Relaxed structures from a DFT study of the Σ19 (532)[-111] symmetric tilt grain boundary in diamond-cubic Si

They can include metastable forms and reference structures, such as a clean host or a free molecule. Learned potentials proposed many of the starting structures, and made any amorphous part.

One form of the boundary (Si140), relaxed in r2SCAN:
140
Lattice="9.4297 0 0 -3.1432 9.6881 0 0 0 31.1735" pbc="T T T"
Si 5.094 5.483 0.188
Si 7.446 5.479 0.279
Si 7.478 1.664 0.534
Si 5.112 1.637 0.634
Si 1.966 7.582 1.027
Si 4.326 7.494 1.11
Si 1.969 3.7 1.464
Si 4.323 3.677 1.501
Si 1.166 9.6 2.005
Si -1.191 9.529 2.087
Si 1.142 5.764 2.235
Si -1.188 5.731 2.508
Si 8.271 1.93 2.692
Si 1.224 1.951 2.871
Si 5.11 7.696 3.342
Si -1.969 7.741 3.526
Si 5.111 3.939 3.72
Si 7.456 3.874 3.748
Si 7.463 0.118 3.911
Si 5.127 0.221 4.203
Si 1.851 6.049 4.395
Si 4.212 5.913 4.627
Si 2.167 2.323 5.061
Si 4.492 2.265 5.26
Si 1.136 8.09 5.402
Si 8.46 0.784 5.847
Si -1.025 3.261 5.829
Si 1.137 4.307 5.786
Si -1.182 8.083 5.827
Si 1.289 0.603 6.359
Si 4.432 5.447 6.968
Si 5.105 3.239 7.5
Si 2.174 5.628 7.48
Si 2.118 8.105 7.498
Si 4.28 9.151 7.541
Si 7.422 3.246 7.925
Si -1.795 7.109 8.067
Si 5.31 7.167 8.266
Si 1.069 1.069 8.7
Si 8.137 1.205 8.932
Si -1.159 5.065 9.124
Si 1.176 4.962 9.416
Si 1.17 8.718 9.579
Si -1.175 8.783 9.607
Si 4.317 2.897 9.801
Si 1.967 2.852 9.985
Si 4.368 6.795 10.456
Si 1.985 6.774 10.635
Si 5.098 0.887 10.819
Si 7.428 0.919 11.092
Si 5.095 4.685 11.24
Si 7.452 4.756 11.322
Si -1.964 8.521 11.826
Si 5.112 8.544 11.863
Si 1.183 2.65 12.217
Si 8.253 2.738 12.3
Si -1.174 6.481 12.693
Si 1.191 6.508 12.793
Si 4.303 0.635 13.048
Si 1.951 0.639 13.139
Si 4.325 4.436 13.495
Si 1.974 4.434 13.561
Si 1.968 8.325 14.035
Si 4.326 8.303 14.066
Si 5.106 2.392 14.399
Si 7.467 2.452 14.515
Si 5.104 6.229 14.848
Si -1.968 6.207 14.878
Si 1.169 0.41 15.353
Si 8.247 0.408 15.419
Si 1.192 4.205 15.774
Si -1.16 4.209 15.866
Si -1.191 8.024 16.121
Si 1.174 8.051 16.221
Si 4.32 2.106 16.614
Si 1.96 2.194 16.697
Si 1.964 6.011 17.088
Si 4.317 5.988 17.051
Si 5.121 0.088 17.591
Si 7.478 0.159 17.674
Si 5.145 3.925 17.822
Si 7.475 3.957 18.095
Si -1.985 7.758 18.279
Si 5.062 7.737 18.458
Si 1.177 1.992 18.929
Si 8.255 1.947 19.113
Si 1.175 5.749 19.307
Si -1.17 5.814 19.335
Si -1.176 9.571 19.498
Si 1.159 9.467 19.789
Si 4.436 3.639 19.982
Si 2.074 3.775 20.213
Si 4.119 7.365 20.647
Si 1.795 7.424 20.847
Si 5.151 1.598 20.988
Si 7.468 1.605 21.414
Si 5.15 5.381 21.373
Si 7.311 6.427 21.416
Si -2.174 8.904 21.433
Si 4.998 9.085 21.946
Si 1.855 4.241 22.555
Si 2.006 0.537 23.128
Si 4.168 1.583 23.085
Si 4.113 4.06 23.067
Si 1.182 6.449 23.087
Si -1.136 6.442 23.512
Si 8.081 2.579 23.654
Si 0.976 2.521 23.853
Si 5.218 8.619 24.287
Si -1.851 8.483 24.518
Si 7.446 4.623 24.711
Si 5.11 4.726 25.003
Si 7.462 0.905 25.194
Si 5.117 0.97 25.165
Si 1.969 6.791 25.388
Si 4.32 6.836 25.571
Si 1.919 2.893 26.042
Si 4.302 2.914 26.222
Si 1.188 8.801 26.406
Si -1.142 8.769 26.679
Si 1.191 5.003 26.827
Si -1.166 4.932 26.909
Si 1.174 1.144 27.45
Si 8.25 1.167 27.413
Si 5.104 7.038 27.803
Si -1.966 6.95 27.887
Si 7.46 3.207 28.28
Si 5.095 3.18 28.379
Si 1.983 9.053 28.635
Si 4.336 9.05 28.726
Si 1.961 5.252 29.082
Si 4.313 5.254 29.147
Si 4.318 1.363 29.622
Si 1.961 1.385 29.653
Si 1.181 7.296 29.986
Si -1.181 7.236 30.101
Si 1.182 3.459 30.435
Si 8.255 3.481 30.465
Si 5.117 9.278 30.94
Si -1.961 9.28 31.005

One form of the boundary (Si136), relaxed in r2SCAN:
136
Lattice="9.4297 0 0 -3.1432 9.6881 0 0 0 30.2508" pbc="T T T"
Si 2.674 2.304 0.123
Si 0.312 2.304 0.188
Si -0.455 8.068 0.683
Si 6.621 8.055 0.712
Si 6.609 4.315 1.119
Si -0.466 4.298 1.212
Si 8.932 0.47 1.424
Si 6.581 0.5 1.537
Si 3.494 6.311 1.995
Si 5.861 6.301 2.123
Si 3.463 2.587 2.314
Si 5.82 2.539 2.433
Si 2.667 8.341 2.817
Si 0.31 8.29 2.924
Si 2.68 4.601 3.326
Si 2.627 0.738 3.456
Si 0.337 4.553 3.475
Si 0.279 0.73 3.595
Si 6.649 6.512 4.396
Si -0.413 6.565 4.511
Si 6.629 2.803 4.641
Si -0.464 2.694 4.718
Si 5.84 8.639 4.944
Si 3.481 8.584 4.993
Si 3.544 1.117 5.501
Si 3.405 4.921 5.534
Si 5.769 4.711 5.728
Si 5.845 0.94 5.759
Si 2.597 3.004 6.563
Si 2.777 6.985 6.613
Si 0.405 2.153 6.891
Si 0.411 6.999 6.86
Si -2.639 9.423 6.905
Si -0.337 9.224 6.979
Si 6.048 0.599 8.069
Si 5.898 4.325 8.128
Si 3.77 3.297 8.526
Si 3.825 0.89 8.601
Si 3.633 8.133 8.6
Si 5.961 8.312 8.788
Si -0.25 2.362 9.165
Si 6.87 2.437 9.204
Si -0.296 6.21 9.226
Si 6.752 6.166 9.413
Si 0.44 0.341 10.213
Si 0.481 4.22 10.355
Si 2.772 0.266 10.496
Si 2.804 4.014 10.52
Si 2.815 7.887 10.827
Si 0.453 7.82 10.875
Si 5.963 2.123 11.399
Si 3.593 2.1 11.643
Si 3.655 5.866 11.696
Si 6.018 5.905 11.688
Si 6.719 0.026 12.221
Si 9.068 0.059 12.372
Si -0.315 3.907 12.613
Si 6.761 3.905 12.708
Si -0.313 7.615 13.111
Si 6.758 7.652 13.099
Si 0.452 1.891 13.622
Si 2.809 1.824 13.774
Si 2.837 5.622 13.912
Si 0.473 5.612 14.023
Si 0.475 9.417 14.462
Si 2.821 9.475 14.462
Si 5.966 3.659 14.935
Si 3.603 3.656 14.955
Si 3.612 7.384 15.248
Si 5.974 7.384 15.313
Si -0.335 1.633 15.837
Si 6.741 1.62 15.809
Si -0.322 5.373 16.245
Si 6.753 5.39 16.337
Si -2.645 9.218 16.549
Si -0.294 9.188 16.663
Si 2.792 3.377 17.121
Si 0.425 3.387 17.248
Si 2.824 7.101 17.44
Si 0.467 7.149 17.559
Si 3.62 1.347 17.942
Si 5.976 1.398 18.049
Si 3.606 5.087 18.451
Si 5.95 5.135 18.6
Si 3.659 8.95 18.582
Si 6.008 8.958 18.72
Si -0.363 3.176 19.521
Si 6.7 3.123 19.636
Si -0.342 6.885 19.766
Si 6.751 6.994 19.843
Si 0.447 1.049 20.069
Si 2.805 1.104 20.118
Si 2.742 8.571 20.626
Si 2.882 4.767 20.659
Si 0.518 4.977 20.854
Si 0.442 8.748 20.885
Si 3.51 2.703 21.739
Si 3.689 6.684 21.688
Si 8.926 0.265 22.03
Si 5.875 2.689 21.985
Si 5.881 7.535 22.017
Si 6.624 0.464 22.104
Si 0.238 9.089 23.195
Si 0.389 5.363 23.253
Si 2.653 1.555 23.726
Si 2.517 6.391 23.652
Si 2.461 8.798 23.726
Si 0.325 1.376 23.914
Si -0.583 7.251 24.329
Si 6.536 7.326 24.29
Si 6.582 3.478 24.352
Si -0.465 3.522 24.539
Si 5.847 9.347 25.338
Si 5.805 5.468 25.48
Si 3.482 5.674 25.646
Si 3.514 9.422 25.621
Si 3.472 1.801 25.952
Si 5.833 1.868 26
Si 0.323 7.565 26.524
Si 0.269 3.783 26.814
Si 2.631 3.823 26.821
Si 2.694 7.589 26.768
Si -0.432 9.662 27.346
Si -2.782 9.629 27.498
Si 6.602 5.781 27.738
Si -0.475 5.783 27.833
Si -0.471 2.036 28.225
Si 6.599 2.073 28.236
Si 5.835 7.798 28.747
Si 3.477 7.864 28.899
Si 3.45 4.066 29.037
Si 5.813 4.077 29.148
Si 3.465 0.213 29.588
Si 5.812 0.271 29.588
Si 0.321 6.029 30.06
Si 2.683 6.032 30.08

One form of the boundary (Si136), relaxed in r2SCAN:
136
Lattice="9.4297 0 0 -3.1432 9.6881 0 0 0 30.398" pbc="T T T"
Si 5.106 5.848 0.294
Si 7.467 5.836 0.328
Si 7.451 2.03 0.514
Si 5.091 2.066 0.674
Si 1.98 7.882 1.191
Si 4.338 7.87 1.209
Si 1.97 4.078 1.561
Si 4.323 4.094 1.655
Si 4.289 0.27 1.992
Si 1.937 0.278 2.072
Si -1.154 6.104 2.506
Si 1.2 6.081 2.521
Si 8.237 2.295 2.656
Si 1.182 2.34 2.932
Si -1.956 8.125 3.409
Si 5.108 8.085 3.465
Si 7.463 4.268 3.668
Si 7.424 0.533 3.936
Si 5.125 4.373 3.905
Si 5.082 0.52 4.188
Si 1.938 6.306 4.771
Si 4.295 6.366 4.987
Si 2.083 2.624 5.144
Si 4.407 2.563 5.219
Si 1.216 8.397 5.543
Si -1.034 3.858 5.741
Si -1.222 8.366 5.651
Si 8.363 1.458 5.808
Si 1.178 4.539 6.184
Si 1.139 0.815 6.254
Si 6.788 1.088 7.417
Si 5.339 2.931 7.417
Si 7.013 4.672 7.417
Si 4.602 7.103 7.417
Si 7.045 7.131 7.417
Si 2.659 8.657 7.417
Si 1.139 0.815 8.58
Si 1.178 4.539 8.651
Si 8.363 1.458 9.027
Si -1.034 3.858 9.094
Si -1.222 8.366 9.183
Si 1.216 8.397 9.291
Si 4.407 2.563 9.615
Si 2.083 2.624 9.69
Si 4.295 6.366 9.847
Si 1.938 6.306 10.064
Si 5.082 0.52 10.646
Si 7.424 0.533 10.898
Si 5.125 4.373 10.929
Si 7.463 4.268 11.167
Si -1.956 8.125 11.425
Si 5.108 8.085 11.369
Si 1.182 2.34 11.903
Si 8.237 2.295 12.178
Si -1.154 6.104 12.329
Si 1.2 6.081 12.313
Si 1.937 0.278 12.763
Si 4.289 0.27 12.842
Si 4.323 4.094 13.179
Si 1.97 4.078 13.273
Si 1.98 7.882 13.643
Si 4.338 7.87 13.625
Si 5.091 2.066 14.161
Si 7.451 2.03 14.32
Si 5.106 5.848 14.54
Si 7.467 5.836 14.506
Si 1.173 0.049 14.989
Si 5.113 9.639 15.044
Si 1.18 3.84 15.493
Si -1.18 3.852 15.527
Si -1.164 7.658 15.713
Si 1.196 7.622 15.873
Si 1.948 1.818 16.408
Si 4.307 1.806 16.39
Si 4.316 5.61 16.76
Si 1.963 5.594 16.854
Si 1.997 9.418 17.191
Si 4.35 9.41 17.271
Si 5.086 3.607 17.721
Si 7.441 3.584 17.705
Si -1.95 7.393 17.855
Si 5.105 7.348 18.131
Si 8.243 1.563 18.609
Si 1.178 1.603 18.664
Si -1.176 5.42 18.867
Si 1.162 5.315 19.104
Si -1.138 9.155 19.135
Si 1.204 9.168 19.387
Si 4.349 3.382 19.97
Si 1.992 3.322 20.186
Si 4.203 7.065 20.343
Si 1.879 7.126 20.418
Si 5.07 1.292 20.742
Si 7.509 1.322 20.85
Si 7.321 5.83 20.94
Si -2.076 8.23 21.007
Si 5.109 5.149 21.383
Si 5.147 8.873 21.453
Si 3.628 1.031 22.616
Si -0.759 2.557 22.616
Si 1.685 2.585 22.616
Si -0.727 5.016 22.616
Si 0.947 6.757 22.616
Si -0.502 8.6 22.616
Si 5.109 5.149 23.85
Si 5.147 8.873 23.779
Si -2.076 8.23 24.226
Si 7.321 5.83 24.293
Si 7.509 1.322 24.382
Si 5.07 1.292 24.49
Si 1.879 7.126 24.814
Si 4.203 7.065 24.889
Si 1.992 3.322 25.046
Si 4.349 3.382 25.263
Si 1.204 9.168 25.845
Si 1.162 5.315 26.128
Si -1.138 9.155 26.097
Si -1.176 5.42 26.366
Si 1.178 1.603 26.568
Si 8.243 1.563 26.624
Si 5.105 7.348 27.102
Si -1.95 7.393 27.377
Si 5.086 3.607 27.512
Si 7.441 3.584 27.528
Si 1.997 9.418 28.041
Si 4.35 9.41 27.962
Si 1.963 5.594 28.378
Si 4.316 5.61 28.472
Si 1.948 1.818 28.824
Si 4.307 1.806 28.842
Si 1.196 7.622 29.36
Si -1.164 7.658 29.519
Si 1.18 3.84 29.739
Si -1.18 3.852 29.705
Si 1.173 0.049 30.243
Si 5.113 9.639 30.188

The cleaved cell (Si140), relaxed in r2SCAN:
140
Lattice="9.4297 0 0 -3.1432 9.6881 0 0 0 44.1735" pbc="T T F"
Si 2.063 5.882 6.785
Si 4.394 9.054 6.93
Si 4.203 5.304 7.303
Si 4.959 3.087 7.356
Si 2.434 8.084 7.506
Si -1.715 7.078 7.58
Si 5.41 7.163 7.874
Si 7.149 3.26 8.037
Si 8.124 1.145 8.383
Si 0.975 1.1 8.847
Si 1.181 5.031 8.8
Si -1.157 5.134 8.772
Si -1.19 8.705 9.176
Si 1.152 8.802 9.29
Si 4.356 2.9 9.652
Si 1.992 3 9.688
Si 4.368 6.718 10.06
Si 1.99 6.744 10.192
Si 5.117 0.878 10.579
Si 7.468 0.856 10.661
Si 5.097 4.682 11.014
Si 7.452 4.677 10.977
Si -1.967 8.539 11.448
Si 5.113 8.487 11.469
Si 1.175 2.692 11.91
Si 8.25 2.672 11.94
Si -1.159 6.468 12.296
Si 1.199 6.503 12.384
Si 1.96 0.646 12.773
Si 4.32 0.622 12.774
Si 4.327 4.441 13.231
Si 1.976 4.464 13.247
Si 1.973 8.292 13.685
Si 4.329 8.292 13.695
Si 5.103 2.388 14.104
Si 7.463 2.419 14.163
Si -1.962 6.208 14.499
Si 5.112 6.242 14.532
Si 1.173 0.412 14.993
Si 8.25 0.388 15.066
Si 1.187 4.213 15.446
Si -1.163 4.202 15.495
Si -1.184 8.021 15.755
Si 1.179 8.031 15.872
Si 4.317 2.1 16.301
Si 1.957 2.191 16.35
Si 4.321 5.996 16.726
Si 1.966 6.008 16.762
Si 5.121 0.073 17.247
Si 7.479 0.146 17.323
Si 5.142 3.927 17.488
Si 7.472 3.954 17.731
Si -1.98 7.751 17.918
Si 5.066 7.736 18.129
Si 1.172 1.988 18.58
Si 8.251 1.944 18.753
Si 1.176 5.742 18.973
Si -1.171 5.807 18.984
Si -1.176 9.564 19.14
Si 1.157 9.458 19.445
Si 4.436 3.638 19.645
Si 2.075 3.767 19.868
Si 4.117 7.361 20.309
Si 1.791 7.418 20.509
Si 5.147 1.594 20.644
Si 5.145 5.377 21.038
Si 7.465 1.601 21.057
Si 7.305 6.422 21.063
Si -2.181 8.898 21.073
Si 4.997 9.085 21.596
Si 1.852 4.238 22.207
Si 4.162 1.579 22.74
Si 4.105 4.054 22.728
Si 1.177 6.443 22.742
Si 2.002 0.532 22.766
Si -1.14 6.437 23.16
Si 8.078 2.576 23.293
Si 0.973 2.516 23.496
Si 5.219 8.615 23.934
Si -1.85 8.482 24.16
Si 7.443 4.615 24.363
Si 5.109 4.721 24.659
Si 7.462 0.901 24.83
Si 5.115 0.964 24.817
Si 1.963 6.789 25.04
Si 4.315 6.834 25.214
Si 1.922 2.893 25.678
Si 4.305 2.909 25.88
Si 1.187 8.796 26.066
Si -1.143 8.771 26.318
Si 1.193 4.996 26.474
Si -1.165 4.918 26.564
Si 8.251 1.166 27.043
Si 1.176 1.151 27.083
Si 5.101 7.034 27.442
Si -1.97 6.946 27.51
Si 7.462 3.186 27.942
Si 5.099 3.175 28.041
Si 1.982 9.045 28.302
Si 4.334 9.052 28.351
Si 1.963 5.242 28.727
Si 4.318 5.257 28.798
Si 1.971 1.405 29.276
Si 4.326 1.36 29.29
Si 1.176 7.27 29.643
Si -1.182 7.23 29.713
Si 8.256 3.441 30.135
Si 1.182 3.463 30.093
Si 5.129 9.298 30.549
Si -1.952 9.292 30.586
Si 5.102 5.489 31.016
Si 7.466 5.465 31.054
Si 7.475 1.631 31.417
Si 5.115 1.612 31.489
Si 4.31 7.529 31.875
Si 1.955 7.561 31.866
Si 1.965 3.692 32.303
Si 4.316 3.682 32.31
Si -1.176 9.575 32.812
Si 1.191 9.56 32.874
Si 1.207 5.749 33.159
Si -1.161 5.716 33.261
Si 8.256 1.914 33.61
Si 1.211 1.951 33.717
Si -1.997 7.736 34.122
Si 5.082 7.811 34.112
Si 7.455 3.93 34.548
Si 5.092 3.836 34.557
Si 7.385 0.145 34.975
Si 4.074 5.886 34.951
Si 5.038 0.222 35.104
Si 1.824 6.108 35.451
Si 2.276 2.154 35.911
Si -0.989 8.563 36.032
Si 4.575 2.248 36.21
Si 0.977 4.037 36.183
Si 8.79 1.236 36.454
Si 1.197 8.119 36.539
Si 8.271 3.517 36.726
Si 1.332 0.553 37.388

The cleaved cell (Si140), relaxed in r2SCAN:
140
Lattice="9.4297 0 0 -3.1432 9.6881 0 0 0 44.1735" pbc="T T F"
Si -2.583 9.092 6.855
Si 2.102 5.987 7.011
Si 4.935 3.051 7.539
Si 2.26 8.285 7.466
Si 4.479 9.08 7.472
Si 4.175 5.279 7.586
Si 7.1 3.249 8.294
Si -1.927 7.212 8.334
Si 5.228 7.118 8.499
Si 1.05 1.026 8.689
Si 8.146 1.227 8.831
Si -1.096 5.087 8.991
Si 1.266 5.055 9.017
Si 1.223 8.792 9.559
Si -1.134 8.855 9.747
Si 1.993 2.938 9.801
Si 4.374 2.927 9.877
Si 1.925 6.758 10.514
Si 4.274 6.746 10.609
Si 5.103 0.899 10.867
Si 7.431 0.897 11.032
Si 7.472 4.748 11.241
Si 5.105 4.67 11.316
Si -1.95 8.539 11.912
Si 5.122 8.553 11.874
Si 1.194 2.695 12.083
Si 8.267 2.733 12.224
Si -1.177 6.46 12.672
Si 1.174 6.495 12.706
Si 4.304 0.64 13.069
Si 1.949 0.707 13.124
Si 1.977 4.438 13.498
Si 4.332 4.435 13.537
Si 1.961 8.305 13.986
Si 4.317 8.319 14.066
Si 5.114 2.39 14.411
Si 7.476 2.453 14.462
Si -1.976 6.196 14.855
Si 5.099 6.244 14.852
Si 1.167 0.446 15.332
Si 8.246 0.425 15.403
Si 1.193 4.209 15.722
Si -1.157 4.204 15.832
Si -1.194 8.038 16.068
Si 1.17 8.043 16.177
Si 4.321 2.108 16.612
Si 1.96 2.213 16.682
Si 4.311 6 17.044
Si 1.958 6.009 17.051
Si 5.116 0.081 17.561
Si 7.472 0.17 17.653
Si 5.144 3.933 17.804
Si 7.473 3.959 18.062
Si -1.986 7.769 18.234
Si 5.061 7.749 18.439
Si 1.17 2.006 18.907
Si 8.248 1.955 19.09
Si 1.172 5.75 19.27
Si -1.174 5.823 19.298
Si -1.183 9.578 19.462
Si 1.151 9.468 19.759
Si 4.434 3.645 19.96
Si 2.074 3.784 20.184
Si 4.115 7.372 20.623
Si 1.789 7.426 20.811
Si 5.143 1.601 20.962
Si 7.46 1.607 21.383
Si 5.144 5.386 21.351
Si 7.303 6.435 21.378
Si -2.185 8.909 21.394
Si 4.992 9.091 21.92
Si 1.851 4.254 22.52
Si 4.103 4.064 23.043
Si 1.176 6.46 23.05
Si 1.999 0.54 23.088
Si 4.158 1.587 23.059
Si -1.14 6.45 23.474
Si 8.075 2.584 23.608
Si 0.972 2.529 23.806
Si 5.218 8.627 24.261
Si -1.851 8.491 24.485
Si 7.441 4.624 24.667
Si 5.109 4.731 24.972
Si 5.111 0.972 25.138
Si 7.457 0.917 25.153
Si 1.963 6.807 25.35
Si 4.314 6.841 25.535
Si 1.925 2.909 25.985
Si 4.31 2.92 26.197
Si 1.184 8.807 26.394
Si -1.146 8.78 26.647
Si 1.194 5.014 26.775
Si -1.163 4.924 26.861
Si 1.167 1.172 27.384
Si 8.245 1.187 27.366
Si -1.97 6.936 27.822
Si 5.101 7.038 27.763
Si 7.472 3.219 28.27
Si 5.105 3.185 28.36
Si 1.975 9.053 28.636
Si 4.329 9.062 28.659
Si 1.97 5.268 29.025
Si 4.325 5.259 29.126
Si 1.956 1.431 29.573
Si 4.304 1.375 29.604
Si -1.18 7.204 30.025
Si 1.176 7.273 29.984
Si 1.201 3.509 30.401
Si 8.268 3.492 30.471
Si -1.957 9.272 30.819
Si 5.111 9.294 30.854
Si 5.116 5.497 31.348
Si 7.471 5.496 31.462
Si 7.425 1.648 31.652
Si 5.088 1.639 31.801
Si 1.945 7.518 32.228
Si 4.298 7.527 32.185
Si 2 3.78 32.606
Si 4.369 3.711 32.703
Si -1.143 9.529 33.005
Si 1.235 9.559 33.185
Si 1.191 5.757 33.623
Si 1.119 1.904 33.668
Si -1.158 5.744 33.726
Si 8.202 1.879 33.808
Si 5.062 7.772 34.385
Si -2.029 7.867 34.457
Si 7.558 3.82 34.982
Si 5.125 3.999 34.976
Si 7.578 0.144 35.283
Si 5.151 0.09 35.466
Si 4.181 6.055 35.691
Si 1.87 1.95 35.842
Si 1.803 6.055 35.899
Si 4.223 2.153 36.093
Si -1.247 9.119 36.341
Si -0.266 3.048 36.766
Si -0.159 0.609 36.948
Si 1.004 8.221 36.966
Si 1.698 4.054 37.319
